Relaxed point defects in Cu15Al4Ge (P4/mmm)

Each is one defect in a periodic cell, named by the atoms that it adds and removes. Nearby atoms may have rearranged, and its site needn't be the most stable one. Unless it was free, the lattice is the bulk crystal's, which may come from another functional.

One Cu vacancy (Al20Cu74Ge5), relaxed in r2SCAN:
99
Lattice="7.3005 -3.6503 0 3.6503 7.3005 0 18.2514 10.9508 18.1998" pbc="T T T"
Ge 5.5 -1.842 -0.001
Cu 3.646 -0.017 0
Cu 7.317 -0.003 0.002
Ge 1.808 1.804 0.001
Ge 5.475 1.825 0
Ge 9.142 1.847 -0.001
Cu 7.304 3.667 0
Ge 5.45 5.492 0.001
Cu 5.471 0 1.819
Cu 9.128 0.001 1.825
Cu 3.652 1.829 1.82
Cu 7.301 1.82 1.822
Cu 10.957 1.841 1.791
Cu 5.48 3.649 1.819
Cu 9.144 3.644 1.787
Cu 7.302 5.475 1.825
Cu 10.946 5.461 1.794
Cu 5.459 7.308 1.789
Cu 10.949 -0.002 3.624
Al 5.475 1.825 3.639
Al 9.134 1.834 3.624
Cu 7.299 3.652 3.622
Cu 10.95 3.651 3.597
Al 5.467 5.482 3.624
Al 9.135 5.47 3.625
Al 12.772 5.466 3.624
Cu 7.303 7.298 3.623
Cu 10.955 7.303 3.623
Cu 12.769 0.003 5.449
Cu 10.949 1.829 5.447
Cu 12.772 3.647 5.447
Cu 9.13 3.654 5.447
Cu 7.301 5.474 5.448
Cu 10.955 5.472 5.445
Cu 12.776 7.302 5.45
Cu 14.599 5.471 5.452
Cu 9.132 7.298 5.451
Cu 10.955 9.132 5.451
Al 12.774 1.826 7.278
Cu 14.601 3.649 7.268
Cu 10.951 3.651 7.275
Al 9.128 5.474 7.277
Al 12.776 5.473 7.277
Al 16.428 5.476 7.277
Cu 10.952 7.301 7.268
Cu 14.6 7.301 7.27
Al 12.778 9.129 7.279
Cu 10.949 10.952 7.269
Cu 16.428 3.649 9.097
Cu 12.776 3.65 9.1
Cu 10.951 5.476 9.103
Cu 14.602 5.475 9.097
Cu 12.776 7.3 9.097
Cu 16.426 7.301 9.103
Cu 10.951 9.126 9.1
Cu 14.6 9.126 9.103
Cu 18.251 9.125 9.096
Cu 12.775 10.953 9.103
Cu 18.253 3.65 10.931
Al 16.424 5.472 10.921
Cu 14.602 7.3 10.93
Cu 18.25 7.3 10.931
Al 12.775 9.125 10.922
Al 16.426 9.128 10.922
Al 20.074 9.127 10.923
Cu 14.601 10.952 10.932
Cu 18.251 10.95 10.925
Al 16.428 12.775 10.922
Cu 18.248 5.469 12.749
Cu 20.07 7.303 12.748
Cu 14.603 9.13 12.748
Cu 16.427 7.3 12.75
Cu 18.248 9.129 12.755
Cu 21.901 9.127 12.752
Cu 20.072 10.947 12.753
Cu 16.43 10.954 12.753
Cu 18.253 12.772 12.753
Cu 16.433 14.598 12.75
Cu 18.247 7.298 14.577
Cu 21.899 7.303 14.577
Al 16.43 9.135 14.575
Al 20.068 9.131 14.575
Al 23.735 9.119 14.576
Cu 21.903 10.949 14.578
Cu 18.252 10.951 14.603
Al 20.069 12.767 14.575
Al 23.727 12.776 14.561
Cu 18.254 14.603 14.576
Cu 23.743 7.294 16.411
Cu 18.256 9.14 16.406
Cu 21.901 9.126 16.375
Cu 20.059 10.957 16.413
Cu 23.722 10.952 16.381
Cu 18.245 12.76 16.409
Cu 21.902 12.781 16.378
Cu 25.551 12.772 16.38
Cu 20.074 14.6 16.375
Cu 23.731 14.601 16.381
Cu 21.885 14.604 18.198

One Al vacancy (Al19Cu75Ge5), relaxed in r2SCAN:
99
Lattice="7.3005 -3.6503 0 3.6503 7.3005 0 18.2514 10.9508 18.1998" pbc="T T T"
Ge 5.477 -1.823 0.013
Cu 3.649 0.002 0.009
Cu 7.303 0 0.008
Ge 1.826 1.827 0.007
Ge 5.474 1.823 0.013
Ge 9.126 1.822 0.008
Cu 3.65 3.648 0.003
Cu 7.299 3.649 0.011
Cu 10.951 3.651 0.006
Ge 5.474 5.478 0.011
Cu 5.475 0 1.845
Cu 9.127 -0.002 1.845
Cu 3.647 1.825 1.848
Cu 7.301 1.823 1.843
Cu 10.95 1.825 1.844
Cu 5.472 3.651 1.841
Cu 9.127 3.65 1.841
Cu 7.298 5.478 1.845
Cu 10.955 5.476 1.848
Cu 5.474 7.303 1.846
Cu 7.301 3.65 3.649
Cu 10.947 -0.002 3.659
Al 5.467 1.826 3.664
Al 9.126 1.817 3.663
Cu 10.952 3.652 3.658
Al 5.473 5.483 3.665
Al 9.135 5.475 3.665
Al 12.777 5.476 3.679
Cu 7.298 7.303 3.661
Cu 10.952 7.3 3.658
Cu 12.765 -0.002 5.47
Cu 10.948 1.825 5.47
Cu 9.136 3.652 5.47
Cu 12.769 3.675 5.502
Cu 7.3 5.482 5.468
Cu 10.981 5.482 5.504
Cu 14.573 5.47 5.504
Cu 9.125 7.301 5.473
Cu 12.78 7.275 5.504
Cu 10.953 9.118 5.47
Al 12.776 1.833 7.279
Cu 10.969 3.666 7.276
Cu 14.584 3.664 7.273
Al 9.135 5.475 7.279
Al 16.418 5.476 7.283
Cu 10.967 7.287 7.276
Cu 14.582 7.285 7.276
Al 12.777 9.118 7.285
Cu 10.951 10.951 7.276
Cu 16.426 3.65 9.083
Cu 12.772 3.677 9.052
Cu 10.981 5.482 9.051
Cu 14.57 5.467 9.051
Cu 12.782 7.274 9.054
Cu 16.416 7.298 9.088
Cu 10.952 9.119 9.09
Cu 14.604 9.127 9.087
Cu 18.249 9.132 9.087
Cu 12.785 10.954 9.089
Cu 18.253 3.647 10.892
Al 16.416 5.474 10.896
Cu 14.6 7.297 10.893
Cu 18.25 7.301 10.905
Al 12.779 9.116 10.894
Al 16.425 9.135 10.897
Al 20.085 9.126 10.896
Cu 14.606 10.954 10.891
Cu 18.249 10.952 10.893
Al 16.426 12.776 10.88
Cu 18.255 5.471 12.724
Cu 16.424 7.298 12.727
Cu 20.081 7.302 12.723
Cu 14.6 9.127 12.723
Cu 18.249 9.13 12.725
Cu 21.905 9.126 12.722
Cu 16.425 10.955 12.723
Cu 20.077 10.95 12.723
Cu 18.248 12.774 12.722
Cu 16.428 14.597 12.721
Al 16.424 9.129 14.547
Al 20.077 9.129 14.546
Al 20.075 12.773 14.546
Al 23.729 12.774 14.546
Cu 18.252 7.301 14.556
Cu 21.902 7.303 14.566
Al 23.727 9.125 14.552
Cu 21.903 10.948 14.563
Cu 18.249 10.951 14.564
Cu 18.252 14.6 14.564
Cu 23.727 7.3 16.378
Cu 18.252 9.125 16.37
Cu 21.901 9.125 16.378
Cu 20.076 10.95 16.373
Cu 23.727 10.953 16.377
Cu 18.252 12.777 16.374
Cu 21.901 12.775 16.367
Cu 25.552 12.776 16.373
Cu 20.078 14.602 16.369
Cu 23.726 14.599 16.373

One Ge vacancy (Al20Cu75Ge4), relaxed in r2SCAN:
99
Lattice="7.3005 -3.6503 0 3.6503 7.3005 0 18.2514 10.9508 18.1998" pbc="T T T"
Cu 0.027 -0.009 -0.001
Cu 3.66 0.023 -0.001
Cu 7.291 -0.023 0.001
Ge 5.403 1.849 0.004
Ge 9.101 1.753 0.006
Cu 3.624 3.659 0.001
Cu 7.301 3.65 0
Cu 5.475 0.001 1.823
Cu 9.105 -0.031 1.793
Cu 3.614 1.845 1.789
Cu 7.267 1.826 1.818
Cu 10.954 1.827 1.825
Cu 9.125 3.616 1.812
Cu 5.474 3.684 1.813
Cu 7.335 5.474 1.813
Cu 10.981 5.454 1.79
Cu 5.499 7.33 1.79
Cu 10.946 0.009 3.609
Al 5.464 1.84 3.632
Al 9.115 1.815 3.629
Cu 10.957 3.641 3.607
Cu 7.299 3.652 3.625
Al 5.488 5.485 3.63
Al 9.136 5.46 3.631
Al 12.775 5.475 3.593
Cu 7.31 7.304 3.608
Cu 10.941 7.296 3.609
Cu 10.95 1.826 5.448
Cu 12.777 3.656 5.44
Cu 7.303 5.478 5.449
Cu 10.957 5.472 5.437
Cu 14.594 5.477 5.438
Cu 9.124 7.302 5.445
Cu 12.774 7.292 5.436
Cu 12.772 0.005 5.452
Cu 9.13 3.646 5.451
Cu 10.95 9.123 5.45
Al 12.777 1.83 7.275
Cu 10.951 3.653 7.276
Cu 14.6 3.653 7.27
Al 9.128 5.477 7.272
Al 12.776 5.474 7.28
Al 16.423 5.474 7.271
Cu 10.952 7.296 7.267
Cu 14.6 7.3 7.271
Al 12.777 9.121 7.273
Cu 10.95 10.951 7.273
Cu 16.427 3.648 9.095
Cu 10.952 5.478 9.107
Cu 14.601 5.475 9.1
Cu 12.776 7.303 9.104
Cu 16.426 7.301 9.096
Cu 10.95 9.123 9.093
Cu 14.6 9.125 9.1
Cu 18.252 9.127 9.1
Cu 12.776 10.951 9.1
Cu 16.427 10.95 9.104
Cu 18.25 3.655 10.933
Al 16.426 5.477 10.92
Cu 14.603 7.298 10.93
Cu 18.251 7.298 10.924
Al 12.773 9.124 10.928
Al 16.425 9.121 10.924
Al 20.075 9.13 10.927
Cu 14.601 10.951 10.927
Cu 18.253 10.952 10.929
Al 16.43 12.777 10.929
Cu 20.072 7.305 12.749
Cu 21.902 9.128 12.749
Cu 16.43 10.945 12.748
Cu 18.245 5.479 12.762
Cu 16.425 7.295 12.76
Cu 14.599 9.123 12.751
Cu 18.253 9.125 12.752
Cu 20.078 10.959 12.764
Cu 18.258 12.774 12.762
Cu 16.427 14.6 12.755
Cu 18.245 7.31 14.592
Cu 21.903 7.299 14.575
Al 16.413 9.116 14.57
Al 20.087 9.135 14.571
Al 23.738 9.111 14.568
Cu 18.256 10.942 14.591
Cu 21.911 10.955 14.591
Al 20.078 12.776 14.606
Al 23.716 12.791 14.569
Cu 18.242 14.598 14.592
Cu 23.729 7.267 16.387
Cu 18.249 9.124 16.375
Cu 21.935 9.125 16.382
Cu 23.727 10.95 16.377
Cu 20.097 10.982 16.407
Cu 18.287 12.756 16.411
Cu 21.872 12.797 16.41
Cu 25.518 12.777 16.386
Cu 20.053 14.572 16.41
Cu 23.727 14.635 16.388
Ge 23.799 9.102 18.196
Ge 23.751 16.499 18.194
